Relaxed structures from a DFT study of these cases:
- tricarbonyl(cycloheptatriene)molybdenum adsorbed on a full inhibitor layer of (dimethylamino)trimethylsilane (bound by SiMe3(NMe2) + H* → SiC3H9* + C2H7N; 2.8 per nm²) on amorphous SiO2 with 4.1 OH per nm²
- the reaction O-H* + Mo(cht)(CO)3 → O-Mo(CO)3(cht·H)* (Mo(cht)(CO)3 = tricarbonyl(cycloheptatriene)molybdenum) at a full inhibitor layer of (dimethylamino)trimethylsilane (bound by SiMe3(NMe2) + H* → SiC3H9* + C2H7N; 2.8 per nm²) on amorphous SiO2 with 4.1 OH per nm²
- the reaction Mo(cht)(CO)3 → Mo(cht)(CO)2* + CO (Mo(cht)(CO)3 = tricarbonyl(cycloheptatriene)molybdenum) at a full inhibitor layer of (dimethylamino)trimethylsilane (bound by SiMe3(NMe2) + H* → SiC3H9* + C2H7N; 2.8 per nm²) on amorphous SiO2 with 4.1 OH per nm²
- tricarbonyl(cycloheptatriene)molybdenum adsorbed on a full inhibitor layer of (dimethylamino)trimethylsilane (bound by SiMe3(NMe2) + H* → SiC3H9* + C2H7N; 2.8 per nm²), less one molecule per cell, on amorphous SiO2 with 4.1 OH per nm²
- the reaction O-H* + Mo(cht)(CO)3 → O-Mo(CO)3(cht·H)* (Mo(cht)(CO)3 = tricarbonyl(cycloheptatriene)molybdenum) at a full inhibitor layer of (dimethylamino)trimethylsilane (bound by SiMe3(NMe2) + H* → SiC3H9* + C2H7N; 2.8 per nm²), less one molecule per cell, on amorphous SiO2 with 4.1 OH per nm²
- the reaction Mo(cht)(CO)3 → Mo(cht)(CO)2* + CO (Mo(cht)(CO)3 = tricarbonyl(cycloheptatriene)molybdenum) at a full inhibitor layer of (dimethylamino)trimethylsilane (bound by SiMe3(NMe2) + H* → SiC3H9* + C2H7N; 2.8 per nm²), less one molecule per cell, on amorphous SiO2 with 4.1 OH per nm²

They can include metastable forms and reference structures, such as a clean host or a free molecule. Learned potentials proposed many of the starting structures, and made any amorphous part.

A slab (C21H52MoO62Si33), relaxed in r2SCAN+rVV10 with the first 34 atoms held:
169
Lattice="12.0481 0 0 -0.1842 12.0409 0 0 0 30" pbc="T T F"
H 6.495 8.504 6
H 1.397 2.37 6.221
H 5.891 4.253 6.189
H 11.44 11.547 6.235
O 0.269 11.591 6.618
O 0.771 2.226 6.933
O 8.161 3.645 7.092
H 10.633 4.226 7.212
Si 6.606 3.958 7.436
Si 6.571 8.685 7.449
Si 0.771 0.764 7.654
O 7.192 10.182 7.744
H 2.94 4.14 7.884
Si 9.444 3.98 8.027
O 5.941 2.668 8.148
O 7.549 7.546 8.092
O 5.076 8.57 8.086
O 2.237 0.405 8.21
O 6.488 5.182 8.481
O 9.145 0.083 8.704
O 11.695 0.874 8.784
O 9.067 5.368 8.81
O 3.884 10.753 8.875
O 9.703 2.679 8.951
Si 7.654 6.183 8.968
Si 7.948 10.878 9.001
Si 3.326 0.06 9.346
Si 10.2 1.178 9.301
Si 4.285 9.267 9.312
O 8.806 9.659 9.647
O 2.968 8.441 9.835
O 6.863 11.426 10.101
O 5.329 9.28 10.562
O 2.308 11.819 10.685
Si 3.008 4.311 9.328
O 2.985 5.902 9.488
O 4.46 1.171 9.662
Si 5.349 2.524 9.653
O 4.377 3.759 9.981
O 1.804 3.594 10.143
O 7.289 6.493 10.498
Si 2.832 7.033 10.602
O 6.538 2.64 10.747
O 10.344 1.107 10.907
Si 9.216 9.494 11.219
O 1.391 6.788 11.329
O 11.754 3.29 11.544
O 10.694 10.037 11.539
O 4.12 7.047 11.603
O 9.031 3.207 11.708
Si 1.327 3.329 11.668
O 9.025 7.977 11.717
Si 7.119 11.493 11.714
Si 10.446 2.405 11.877
Si 7.677 7.097 11.935
Si 4.98 8.404 11.929
Si 7.591 2.475 11.958
Si 2.01 0.311 12.126
O 7.915 0.895 12.051
O 8.213 10.391 12.094
O 2.013 1.946 12.216
O 0.297 11.926 12.333
O 6.425 7.973 12.514
O 1.742 4.582 12.645
Si 1.185 6.113 12.806
Si 11.392 10.73 12.823
O 5.911 11.233 12.762
O 7.998 5.9 12.945
O 3.984 9.26 12.881
O 2.713 11.59 13.262
O 10.662 1.98 13.413
O 7.036 2.884 13.415
O 0.291 9.546 13.413
O 11.768 5.995 13.517
O 1.897 7.264 13.726
O 10.344 11.426 13.864
Si 3.384 10.287 13.97
H 9.995 3.965 14.24
H 4.348 3.1 14.407
H 5.166 4.66 14.369
Si 1.113 8.541 14.376
Si 5.968 11.347 14.408
Si 10.179 0.869 14.49
Si 8.532 5.695 14.459
O 9.183 4.228 14.681
O 6.109 0.862 14.788
O 8.631 1.176 14.816
Si 7.245 2.025 14.798
H 1.487 2.447 14.773
O 9.653 6.857 14.761
C 4.565 3.998 14.994
Si 11.223 6.548 14.978
O 2.326 9.476 14.97
O 4.556 10.757 14.953
O 7.189 10.536 15.061
H 1.076 11.715 15.067
H 3.618 4.491 15.199
O 5.078 7.301 15.208
H 6.568 6.366 15.324
O -0.005 7.915 15.366
O 7.336 5.805 15.517
H 0.59 3.626 15.735
C 1.214 2.736 15.794
H 10.046 9.442 15.807
O 10.943 1.115 15.869
C 4.41 7.826 16.017
O 6.952 2.913 16.098
O 11.413 5.48 16.153
C 1.129 11.808 16.152
H 2.139 3.018 16.296
O 2.194 5.67 16.401
H 2.187 11.849 16.413
H 10.233 11.073 16.476
Si 0.371 1.294 16.587
Si 5.454 3.507 16.555
C 9.694 10.137 16.57
Si 7.845 10.282 16.575
H 0.7 10.902 16.583
H 4.277 1.326 16.685
C 2.43 6.776 16.673
H 7.812 7.841 16.678
H 6.236 8.435 17.169
Mo 3.063 8.513 17.201
C 7.302 8.632 17.23
H 9.778 3.15 17.282
H 8.066 0.567 17.426
C 4.531 2.113 17.399
H 8.666 4.49 17.431
H 9.951 9.705 17.544
H 6.232 5.682 17.557
H 6.268 11.932 17.603
Si 10.978 5.283 17.749
C 7.332 11.698 17.68
C 9.581 4.064 17.846
H 3.609 2.475 17.862
C 5.632 4.828 17.859
H 3.914 11.589 17.942
H 9.432 7.189 17.989
H 4.629 5.181 18.12
H 11.103 7.733 18.093
H 5.148 1.682 18.192
H 0.939 3.894 18.226
H 7.605 8.552 18.279
H 5.509 9.928 18.341
C 0.014 1.383 18.415
C 10.414 6.94 18.391
C 3.562 10.691 18.436
H 0.321 9.697 18.548
H 11.312 2.139 18.644
H 11.664 0.416 18.738
C 0.417 4.712 18.719
C 4.499 9.717 18.663
H 7.546 11.464 18.727
H 1.688 11.635 18.709
H 6.076 4.395 18.76
C 1.367 9.538 18.793
H 9.383 3.79 18.886
H 1.143 5.513 18.85
H 0.9 1.6 19.014
H 0.939 7.512 19.13
C 1.725 8.259 19.143
C 4.281 8.367 19.082
C 2.205 10.755 19.079
H 5.161 7.742 19.177
C 3.041 7.724 19.309
H 10.34 6.943 19.482
H 3.098 6.67 19.556
H 0.104 4.37 19.709
H 2.309 10.891 20.165

A slab (C19H44MoO63Si32), relaxed in r2SCAN+rVV10 with the first 34 atoms held:
159
Lattice="12.0481 0 0 -0.1842 12.0409 0 0 0 30" pbc="T T F"
H 6.495 8.504 6
H 1.397 2.37 6.221
H 5.891 4.253 6.189
H 11.44 11.547 6.236
O 0.269 11.591 6.618
O 0.771 2.226 6.933
O 8.161 3.645 7.092
H 10.633 4.226 7.212
Si 6.606 3.958 7.436
Si 6.571 8.685 7.449
Si 0.771 0.764 7.654
O 7.192 10.182 7.744
H 2.94 4.14 7.884
Si 9.444 3.98 8.027
O 5.941 2.668 8.148
O 7.549 7.546 8.092
O 5.076 8.57 8.086
O 2.237 0.405 8.21
O 6.488 5.182 8.481
O 9.145 0.083 8.704
O 11.695 0.874 8.784
O 9.067 5.368 8.81
O 3.884 10.753 8.875
O 9.703 2.679 8.951
Si 7.654 6.183 8.968
Si 7.948 10.878 9.001
Si 3.326 0.06 9.346
Si 10.2 1.178 9.301
Si 4.285 9.267 9.312
O 8.806 9.659 9.647
O 2.968 8.441 9.835
O 6.863 11.426 10.101
O 5.329 9.28 10.562
O 2.308 11.819 10.685
Si 3.015 4.302 9.327
O 3.048 5.898 9.449
O 4.472 1.16 9.661
Si 5.358 2.514 9.658
O 4.374 3.738 9.992
O 1.796 3.621 10.152
O 7.288 6.453 10.515
Si 2.865 7.018 10.565
O 6.54 2.634 10.765
O 10.333 1.096 10.907
Si 9.209 9.476 11.211
O 1.417 6.775 11.252
O 10.689 10.013 11.495
O 11.735 3.268 11.552
O 4.141 7.036 11.583
Si 1.301 3.325 11.669
O 9.008 7.958 11.703
Si 7.112 11.473 11.721
O 9.039 3.182 11.75
Si 10.448 2.368 11.918
Si 7.671 7.075 11.943
Si 4.974 8.405 11.918
Si 7.599 2.458 11.972
Si 1.99 0.297 12.127
O 7.901 0.875 12.073
O 8.198 10.362 12.092
O 1.974 1.932 12.202
O 0.3 11.848 12.357
O 6.412 7.964 12.53
O 1.7 4.583 12.646
Si 1.174 6.131 12.725
Si 11.38 10.647 12.813
O 5.914 11.217 12.787
O 3.99 9.256 12.875
O 7.979 5.946 13.045
O 11.708 6.166 13.298
O 2.724 11.615 13.257
O 10.69 1.871 13.425
O 7.072 2.865 13.45
O 0.21 9.412 13.386
O 1.94 7.211 13.687
O 10.303 11.309 13.843
Si 3.351 10.284 13.952
Si 1.131 8.486 14.342
Si 5.928 11.318 14.434
Si 10.215 0.754 14.496
H 4.288 3.464 14.641
Si 8.338 6.16 14.623
H 5.204 4.975 14.72
O 9.695 7.047 14.709
O 6.094 0.843 14.822
O 8.671 1.141 14.835
Si 7.266 1.945 14.791
Si 11.223 6.557 14.827
H 6.638 7.57 14.818
H 1.755 1.935 14.887
O 2.279 9.485 14.882
O 4.511 10.744 14.956
O 7.108 10.505 15.15
C 4.627 4.259 15.31
O 7.096 6.908 15.348
H 0.783 3.32 15.409
O 8.728 4.795 15.386
O 0.114 7.78 15.386
H 8.063 4.161 15.726
H 3.738 4.777 15.681
C 1.346 2.451 15.76
O 11.415 5.294 15.817
O 11.039 0.848 15.852
H 10.58 4.821 15.965
O 7.041 2.915 16.07
H 9.885 9.99 16.208
H 2.196 2.815 16.341
H 1.509 11.353 16.349
H 1.742 6.256 16.596
H 9.154 8.434 16.608
Si 5.628 3.589 16.728
Si 0.289 1.302 16.772
Si 7.501 10.275 16.775
C 9.173 9.49 16.87
H 4.385 1.451 17.005
H 6.049 8.266 17.085
C 1.053 11.813 17.228
H 2.66 8.3 17.327
H 8.565 0.5 17.353
H 6.92 5.593 17.441
H 6.806 0.441 17.535
H 5.195 9.764 17.499
C 2.077 6.286 17.625
C 6.156 9.245 17.555
C 4.695 2.273 17.655
H 0.404 11.074 17.701
C 7.544 11.913 17.665
H 2.042 0.01 17.93
H 1.093 4.429 17.91
C 6.192 4.918 17.892
H 9.554 9.576 17.891
H 3.795 2.714 18.096
H 11.091 3.036 18.058
C 2.614 7.504 18.064
H 5.335 5.531 18.186
C 11.64 2.12 18.292
O 10.013 6.309 18.345
C 1.762 5.125 18.404
H 5.291 1.864 18.473
H 6.387 9.078 18.611
C 11.076 6.518 18.749
H 7.659 11.716 18.735
H 10.951 1.438 18.798
H 6.634 4.495 18.798
H 0.381 2.37 19.005
C 2.979 7.866 19.402
Mo 0.799 6.974 19.487
C 0.023 8.778 19.609
H 3.113 8.931 19.563
C 2.061 4.896 19.733
O 11.548 9.807 19.693
H 4.165 5.264 20.088
H 1.594 4.031 20.19
C 3.187 5.55 20.497
C 3.019 7.05 20.516
C 0.121 6.595 21.306
H 3.161 5.189 21.525
H 3.17 7.547 21.467
O 11.832 6.344 22.379

A slab (C19H44MoO63Si32), relaxed in r2SCAN+rVV10 with the first 34 atoms held:
159
Lattice="12.0481 0 0 -0.1842 12.0409 0 0 0 30" pbc="T T F"
H 6.495 8.504 6
H 1.397 2.37 6.221
H 5.891 4.253 6.189
H 11.44 11.547 6.236
O 0.269 11.591 6.618
O 0.771 2.226 6.933
O 8.161 3.645 7.092
H 10.633 4.226 7.212
Si 6.606 3.958 7.436
Si 6.571 8.685 7.449
Si 0.771 0.764 7.654
O 7.192 10.182 7.744
H 2.94 4.14 7.884
Si 9.444 3.98 8.027
O 5.941 2.668 8.148
O 7.549 7.546 8.092
O 5.076 8.57 8.086
O 2.237 0.405 8.21
O 6.488 5.182 8.481
O 9.145 0.083 8.704
O 11.695 0.874 8.784
O 9.067 5.368 8.81
O 3.884 10.753 8.875
O 9.703 2.679 8.951
Si 7.654 6.183 8.968
Si 7.948 10.878 9.001
Si 3.326 0.06 9.346
Si 10.2 1.178 9.301
Si 4.285 9.267 9.312
O 8.806 9.659 9.647
O 2.968 8.441 9.835
O 6.863 11.426 10.101
O 5.329 9.28 10.562
O 2.308 11.819 10.685
Si 3.011 4.302 9.328
O 3.029 5.898 9.458
O 4.47 1.162 9.661
Si 5.356 2.517 9.656
O 4.374 3.743 9.989
O 1.797 3.611 10.15
O 7.288 6.453 10.516
Si 2.858 7.021 10.574
O 6.542 2.643 10.759
O 10.337 1.099 10.907
Si 9.212 9.477 11.211
O 1.415 6.782 11.276
O 10.695 10.006 11.494
O 11.739 3.277 11.554
O 4.139 7.038 11.585
O 9.043 3.186 11.746
Si 1.307 3.323 11.67
O 9.005 7.96 11.705
Si 7.115 11.475 11.719
Si 10.453 2.373 11.915
Si 7.667 7.078 11.944
Si 4.971 8.407 11.92
Si 7.601 2.464 11.965
Si 1.997 0.295 12.13
O 7.897 0.881 12.065
O 8.207 10.37 12.091
O 1.973 1.929 12.206
O 0.311 11.833 12.361
O 6.409 7.967 12.531
O 1.719 4.58 12.644
Si 1.188 6.125 12.749
Si 11.387 10.637 12.814
O 5.917 11.212 12.781
O 3.985 9.257 12.876
O 7.972 5.95 13.05
O 11.73 6.125 13.349
O 2.739 11.622 13.259
O 10.7 1.874 13.42
O 7.073 2.873 13.442
O 0.204 9.395 13.393
O 1.948 7.212 13.707
O 10.311 11.308 13.839
Si 3.355 10.288 13.957
Si 1.138 8.489 14.357
Si 5.932 11.32 14.428
Si 10.222 0.753 14.486
Si 8.344 6.157 14.623
O 9.703 7.042 14.7
O 6.087 0.848 14.804
O 8.671 1.128 14.804
Si 7.271 1.937 14.771
H 4.272 3.616 14.839
Si 11.232 6.559 14.861
H 6.657 7.579 14.858
O 2.277 9.501 14.888
H 1.905 1.882 15.015
H 5.228 5.097 15.004
O 4.525 10.731 14.957
O 7.128 10.53 15.142
H 0.783 3.233 15.257
O 8.736 4.792 15.385
O 7.114 6.905 15.372
O 0.122 7.784 15.408
C 4.661 4.344 15.556
H 8.071 4.145 15.704
O 11.035 0.858 15.847
C 1.355 2.454 15.767
O 11.386 5.347 15.921
H 3.803 4.843 16.015
H 10.579 4.808 15.963
O 7.074 2.893 16.061
H 9.304 8.63 16.272
H 10.012 10.244 16.297
H 2.092 2.956 16.399
H 1.371 11.32 16.562
Si 0.249 1.366 16.795
C 9.277 9.594 16.777
Si 7.591 10.339 16.751
Si 5.71 3.518 16.851
H 4.486 1.357 16.984
H 1.536 6.628 16.983
H 6.265 8.269 17.17
H 8.613 0.583 17.323
H 3.691 7.543 17.277
C 0.955 11.894 17.394
H 6.86 0.474 17.548
H 6.826 5.59 17.629
C 6.318 9.271 17.598
H 5.327 9.731 17.558
C 7.616 11.973 17.647
C 4.753 2.155 17.681
H 9.597 9.447 17.81
H 10.997 3.188 17.863
C 2.028 6.402 17.92
H 0.284 11.234 17.95
H 1.968 0.113 18.057
H 3.82 2.572 18.072
C 6.44 4.682 18.096
C 3.309 6.946 18.099
C 11.555 2.316 18.214
H 5.288 1.715 18.524
H 7.261 4.189 18.624
H 0.174 5.626 18.612
H 6.597 9.173 18.651
H 7.76 11.766 18.712
H 10.872 1.686 18.789
H 5.698 4.979 18.838
H 0.285 2.674 18.892
C 1.221 5.71 18.883
C 4.11 6.939 19.288
H 4.929 7.648 19.286
O 11.288 9.133 19.516
C 0.24 8.563 19.626
O 3.082 10.62 19.849
H 3.46 4.187 19.942
Mo 1.987 7.693 19.899
C 2.691 9.533 19.872
C 1.603 5.28 20.139
C 3.027 4.994 20.55
C 3.861 6.248 20.459
H 0.815 4.91 20.784
H 4.498 6.485 21.303
H 3.03 4.644 21.581
C 1.69 7.833 21.853
O 1.54 7.856 22.994

A slab (C19H44MoO63Si32), relaxed in r2SCAN+rVV10 with the first 34 atoms held:
159
Lattice="12.0481 0 0 -0.1842 12.0409 0 0 0 30" pbc="T T F"
H 6.495 8.504 6
H 1.397 2.37 6.221
H 5.891 4.253 6.189
H 11.44 11.547 6.236
O 0.269 11.591 6.618
O 0.771 2.226 6.933
O 8.161 3.645 7.092
H 10.633 4.226 7.212
Si 6.606 3.958 7.436
Si 6.571 8.685 7.449
Si 0.771 0.764 7.654
O 7.192 10.182 7.744
H 2.94 4.14 7.884
Si 9.444 3.98 8.027
O 5.941 2.668 8.148
O 7.549 7.546 8.092
O 5.076 8.57 8.086
O 2.237 0.405 8.21
O 6.488 5.182 8.481
O 9.145 0.083 8.704
O 11.695 0.874 8.784
O 9.067 5.368 8.81
O 3.884 10.753 8.875
O 9.703 2.679 8.951
Si 7.654 6.183 8.968
Si 7.948 10.878 9.001
Si 3.326 0.06 9.346
Si 10.2 1.178 9.301
Si 4.285 9.267 9.312
O 8.806 9.659 9.647
O 2.968 8.441 9.835
O 6.863 11.426 10.101
O 5.329 9.28 10.562
O 2.308 11.819 10.685
Si 3.015 4.301 9.327
O 3.051 5.898 9.446
O 4.472 1.159 9.661
Si 5.358 2.513 9.658
O 4.373 3.737 9.992
O 1.795 3.622 10.152
O 7.288 6.454 10.514
Si 2.867 7.017 10.563
O 6.541 2.635 10.764
O 10.333 1.096 10.907
O 1.419 6.773 11.247
Si 9.208 9.476 11.211
O 10.689 10.014 11.493
O 11.735 3.267 11.554
O 4.142 7.036 11.582
Si 1.302 3.324 11.669
O 9.008 7.958 11.704
Si 7.111 11.473 11.721
O 9.038 3.182 11.752
Si 10.448 2.368 11.92
Si 7.671 7.074 11.944
Si 4.974 8.404 11.919
Si 7.598 2.458 11.973
Si 1.99 0.296 12.127
O 7.9 0.875 12.073
O 8.198 10.362 12.092
O 1.975 1.931 12.202
O 0.299 11.848 12.357
O 6.411 7.961 12.531
O 1.701 4.583 12.645
Si 1.175 6.131 12.72
Si 11.379 10.647 12.811
O 5.914 11.216 12.787
O 3.989 9.255 12.875
O 7.98 5.942 13.042
O 11.708 6.167 13.288
O 2.724 11.614 13.257
O 10.689 1.87 13.426
O 7.067 2.864 13.45
O 0.209 9.411 13.384
O 1.94 7.212 13.683
O 10.3 11.308 13.84
Si 3.35 10.283 13.953
Si 1.13 8.485 14.339
Si 5.926 11.318 14.435
Si 10.21 0.751 14.494
Si 8.343 6.142 14.62
H 4.271 3.466 14.674
H 5.193 4.975 14.742
O 9.698 7.032 14.71
O 6.088 0.843 14.823
O 8.665 1.138 14.832
Si 7.262 1.944 14.79
Si 11.228 6.549 14.821
H 6.632 7.537 14.823
H 1.791 1.85 14.917
O 2.276 9.485 14.883
O 4.51 10.74 14.957
O 7.109 10.509 15.151
C 4.621 4.261 15.339
H 0.829 3.264 15.378
O 8.74 4.773 15.371
O 7.101 6.883 15.352
O 0.112 7.776 15.381
H 8.074 4.147 15.724
H 3.738 4.781 15.721
C 1.369 2.397 15.765
O 11.434 5.28 15.8
O 11.03 0.842 15.853
H 10.603 4.8 15.948
O 7.041 2.911 16.073
H 9.92 10.109 16.311
H 2.211 2.765 16.355
H 1.411 11.276 16.437
H 9.209 8.503 16.479
H 1.76 6.332 16.61
Si 5.636 3.588 16.745
Si 0.271 1.295 16.785
Si 7.505 10.278 16.776
C 9.188 9.519 16.867
H 4.395 1.45 17.034
H 6.091 8.242 17.09
C 0.991 11.798 17.3
H 8.53 0.517 17.355
H 6.938 5.589 17.448
H 2.633 8.363 17.419
H 5.204 9.725 17.484
H 6.775 0.424 17.55
C 2.084 6.331 17.642
C 6.174 9.226 17.552
C 4.707 2.274 17.68
C 7.524 11.914 17.672
H 0.327 11.107 17.824
H 1.129 4.448 17.851
C 6.218 4.911 17.907
H 9.512 9.488 17.911
H 2.003 0.001 17.973
H 11.094 3.095 17.998
H 3.808 2.718 18.121
C 2.594 7.543 18.128
H 5.365 5.521 18.22
C 11.609 2.169 18.268
O 10.012 6.307 18.297
C 1.781 5.138 18.377
H 5.305 1.869 18.498
H 6.399 9.073 18.611
C 11.07 6.501 18.723
H 7.65 11.716 18.741
H 10.888 1.521 18.772
H 6.676 4.483 18.802
H 0.338 2.416 18.995
Mo 0.775 6.937 19.51
C 2.938 7.865 19.483
C 2.07 4.87 19.701
C -0.021 8.727 19.699
H 3.05 8.926 19.682
O 11.493 9.748 19.807
H 1.612 3.984 20.124
H 4.162 5.265 20.092
C 3.175 5.517 20.499
C 2.979 7.013 20.569
C 0.066 6.474 21.299
H 3.144 5.12 21.513
H 3.111 7.479 21.538
O 11.762 6.178 22.355

A slab (C9H36O60Si32), relaxed in r2SCAN+rVV10 with the first 34 atoms held:
137
Lattice="12.0481 0 0 -0.1842 12.0409 0 0 0 27.5" pbc="T T F"
H 6.495 8.504 6
H 1.397 2.37 6.221
H 5.891 4.253 6.189
H 11.44 11.547 6.235
O 0.269 11.591 6.618
O 0.771 2.226 6.933
O 8.161 3.645 7.092
H 10.633 4.226 7.212
Si 6.606 3.958 7.436
Si 6.571 8.685 7.449
Si 0.771 0.764 7.654
O 7.192 10.182 7.743
H 2.94 4.14 7.884
Si 9.444 3.98 8.027
O 5.941 2.668 8.148
O 7.549 7.546 8.092
O 5.076 8.57 8.086
O 2.237 0.405 8.21
O 6.488 5.182 8.481
O 9.145 0.083 8.704
O 11.695 0.874 8.784
O 9.067 5.368 8.81
O 3.884 10.753 8.875
O 9.703 2.679 8.951
Si 7.654 6.183 8.968
Si 7.948 10.878 9
Si 3.326 0.06 9.347
Si 10.2 1.178 9.301
Si 4.285 9.267 9.312
O 8.806 9.659 9.647
O 2.968 8.441 9.835
O 6.863 11.426 10.101
O 5.329 9.28 10.562
O 2.308 11.819 10.685
Si 3.012 4.302 9.327
O 3.039 5.898 9.453
O 4.472 1.161 9.661
Si 5.356 2.516 9.656
O 4.373 3.74 9.99
O 1.795 3.614 10.148
O 7.289 6.453 10.515
Si 2.859 7.02 10.569
O 6.541 2.639 10.759
O 10.337 1.099 10.907
Si 9.212 9.479 11.212
O 1.413 6.776 11.261
O 10.693 10.013 11.501
O 11.738 3.274 11.556
O 4.138 7.037 11.584
O 9.042 3.186 11.747
Si 1.306 3.325 11.669
O 9.007 7.961 11.704
Si 7.114 11.475 11.719
Si 10.451 2.373 11.917
Si 7.67 7.079 11.943
Si 4.971 8.406 11.919
Si 7.601 2.463 11.966
Si 1.994 0.294 12.13
O 7.899 0.879 12.071
O 8.204 10.368 12.092
O 1.971 1.929 12.201
O 0.31 11.832 12.372
O 6.41 7.963 12.531
O 1.716 4.582 12.641
Si 1.184 6.129 12.737
Si 11.381 10.638 12.826
O 5.916 11.215 12.782
O 3.99 9.257 12.877
O 7.983 5.951 13.047
O 11.726 6.135 13.333
O 2.74 11.623 13.256
O 10.691 1.876 13.424
O 7.071 2.875 13.441
O 0.186 9.394 13.414
O 1.946 7.221 13.687
O 10.302 11.314 13.85
Si 3.352 10.287 13.955
Si 1.134 8.481 14.363
Si 5.928 11.323 14.427
Si 10.211 0.76 14.494
Si 8.35 6.16 14.621
H 4.26 3.508 14.663
O 9.712 7.037 14.716
O 6.086 0.85 14.806
O 8.665 1.146 14.826
Si 7.261 1.949 14.777
H 5.206 4.996 14.778
H 6.638 7.56 14.831
H 1.873 1.805 14.917
Si 11.242 6.541 14.859
O 2.271 9.503 14.883
O 4.519 10.739 14.956
O 7.121 10.53 15.147
H 0.809 3.197 15.194
C 4.616 4.278 15.352
O 8.723 4.791 15.387
O 7.115 6.91 15.359
O 0.133 7.761 15.414
C 1.374 2.402 15.685
H 8.047 4.16 15.713
H 3.738 4.805 15.735
O 11.022 0.863 15.859
H 10.567 4.78 15.928
O 11.388 5.296 15.876
O 7.032 2.914 16.06
H 2.152 2.88 16.282
H 9.955 10.169 16.321
H 9.242 8.561 16.41
H 1.323 11.27 16.529
Si 5.614 3.551 16.741
Si 0.27 1.363 16.76
C 9.217 9.558 16.845
Si 7.529 10.313 16.766
H 4.408 1.386 16.936
H 6.159 8.261 17.115
H 8.568 0.547 17.349
C 0.963 11.879 17.362
H 6.811 0.466 17.53
H 6.729 5.642 17.465
H 5.239 9.726 17.488
C 4.681 2.198 17.613
C 6.221 9.253 17.562
C 7.556 11.95 17.66
H 11.164 3.267 17.851
H 9.53 9.482 17.89
H 2.014 0.099 17.975
H 3.758 2.611 18.031
C 6.196 4.826 17.956
H 0.301 11.255 17.967
C 11.641 2.344 18.188
H 5.254 1.782 18.444
H 5.343 5.262 18.483
H 6.449 9.123 18.624
H 10.902 1.762 18.745
H 6.855 4.379 18.703
H 7.669 11.754 18.731
H 0.388 2.625 18.883
